Relaxed surfaces of ScMn2O6 (P42/mnm)

Miller indices refer to the conventional cell with roughly a = 4.5 Å, c = 9.0 Å. A slab's termination, or an adsorbate's site, needn't be the most stable one. Unless it was free, the lattice is the bulk crystal's, which may come from another functional.

A (101) slab (12 Mn, 36 O and 6 Sc atoms), relaxed in r2SCAN:
54
Lattice="4.5275 0 0 0 9.958 0 0 0 26.0887" pbc="T T F"
O 1.874 1.575 7.199
O 0.39 6.554 7.199
O 3.531 4.067 7.421
O 3.26 9.046 7.421
Mn 2.376 0.29 8.056
Mn 4.415 5.269 8.056
O 1.244 4.735 8.933
O 1.02 9.714 8.933
Sc 2.313 2.974 8.953
Sc 4.478 7.953 8.953
O 3.365 1.211 9.126
O 3.427 6.19 9.126
O 0.903 2.253 10.266
O 1.361 7.232 10.266
O 3.235 3.931 10.433
O 3.556 8.91 10.433
Mn 0.059 0.579 10.467
Mn 2.205 5.559 10.467
O 0.937 4.835 11.524
O 1.326 9.814 11.524
Mn 0.028 3.215 11.712
Mn 2.236 8.194 11.712
O 3.746 1.527 11.754
O 3.045 6.506 11.754
Sc 2.264 0.86 13.04
O 1.321 2.689 12.978
Sc 0 5.839 13.04
O 0.943 7.668 12.978
O 3.585 4.01 13.102
O 3.206 8.989 13.102
O 0.782 0.193 14.326
O 1.482 5.172 14.326
Mn 2.292 3.484 14.368
Mn 4.499 8.463 14.368
O 3.201 1.864 14.556
O 3.59 6.843 14.556
Mn 4.468 1.14 15.613
O 0.972 2.768 15.647
Mn 2.323 6.119 15.613
O 1.292 7.747 15.647
O 3.166 4.446 15.815
O 3.625 9.425 15.815
O 1.163 0.51 16.954
O 1.1 5.489 16.954
O 3.508 1.964 17.147
Sc 0.05 3.725 17.127
O 3.284 6.943 17.147
Sc 2.213 8.704 17.127
Mn 2.152 1.43 18.024
Mn 0.112 6.409 18.024
O 1.268 2.632 18.659
O 0.996 7.611 18.659
O 2.654 0.145 18.88
O 4.137 5.124 18.88

A (211) slab (24 Mn, 72 O and 12 Sc atoms), relaxed in r2SCAN:
108
Lattice="9.958 0 0 4.1169 9.2489 0 0 0 27.9311" pbc="T T F"
O 5.455 7.434 7.446
O 8.161 2.2 7.923
O 6.963 4.791 7.887
O 9.004 6.437 8.163
Mn 7.585 3.533 8.69
Mn 4.654 8.084 8.677
O 1.131 0.454 8.818
O 13.026 8.004 8.83
Sc 7.2 6.773 8.864
O 11.429 5.395 8.953
Sc 10.036 2.228 9.099
O 9.16 4.08 9.12
O 3.922 4.3 9.463
O 7.742 8.705 9.502
O 1.952 2.728 9.595
Mn 9.783 5.796 9.687
Mn 2.69 1.04 9.883
O 5.351 7.191 9.933
O 6.781 3.056 10.089
O 10.204 7.556 10.108
O 4.357 1.531 10.336
Mn 2.367 4.631 10.299
O 7.983 5.988 10.516
Mn 9.314 9.103 10.511
O 9.283 1.766 10.824
O 6.859 0.558 10.868
O 3.082 6.232 10.893
Sc 12.032 8.027 10.987
O 10.681 4.929 11.1
Sc 4.894 3.363 11.166
O 1.956 0.674 11.418
O 5.62 5.179 11.644
Mn 7.606 2.179 11.692
Mn 4.69 6.807 11.741
O 3.907 8.526 11.683
O 3.079 3.715 11.869
O 8.147 3.887 12.142
O 8.815 8.707 12.124
Mn 10.222 0.998 12.34
Mn 7.352 5.624 12.272
O 6.369 7.217 12.418
O 6.009 2.409 12.562
O 10.919 2.632 12.896
Sc 9.963 4.454 12.945
O 11.357 7.555 12.871
O 8.527 1.321 13.015
O 8.972 6.26 12.973
Sc 6.958 9.048 13.132
O 3.937 6.464 13.359
O 3.567 1.647 13.609
Mn 2.604 3.273 13.618
Mn 9.672 7.866 13.658
O 0.994 0.199 13.834
O 11.783 4.992 13.756
O 6.88 5.143 14.088
O 6.049 0.351 14.165
Mn 5.27 2.069 14.304
O 4.307 3.696 14.313
Mn 12.277 6.725 14.264
O 8.054 8.127 14.562
Sc 5.033 5.543 14.789
O 9.305 4.021 14.906
O 12.977 8.332 14.948
Sc 7.869 0.889 14.976
O 6.913 2.71 15.026
O 10.592 7.037 15.05
O 1.866 2.933 15.36
O 5.622 7.375 15.504
Mn 7.61 4.345 15.581
Mn 4.639 8.967 15.649
O 9.685 1.456 15.779
O 3.176 5.885 15.798
O 4.795 1.628 16.053
Mn 10.226 3.164 16.23
O 8.085 6.066 16.239
Mn 7.301 7.784 16.181
O 2.254 0.164 16.277
O 5.918 4.669 16.503
O 7.151 0.414 16.822
Sc 2.979 1.979 16.757
Sc 9.917 6.565 16.935
O 8.909 8.359 17.028
O 8.549 3.577 17.097
O 10.973 4.785 17.053
Mn 2.677 5.488 17.411
O 4.008 8.603 17.405
Mn 5.507 0.712 17.622
O 3.517 3.812 17.585
O 1.093 2.287 17.833
O 11.744 7.036 17.814
Mn 5.184 4.302 18.038
O 6.639 7.4 17.988
Mn 12.167 8.796 18.235
O 5.922 2.614 18.327
O 4.249 5.887 18.42
O 3.953 1.042 18.459
O 8.673 1.262 18.802
Sc 7.796 3.115 18.822
O 10.52 9.197 18.969
O 6.742 4.888 19.103
O 8.923 6.588 19.092
Sc 4.791 7.819 19.057
Mn 10.248 1.81 19.233
Mn 7.336 6.507 19.244
O 12.945 8.153 19.758
O 0.911 0.551 20.034
O 9.669 3.142 20
O 6.535 7.157 20.475
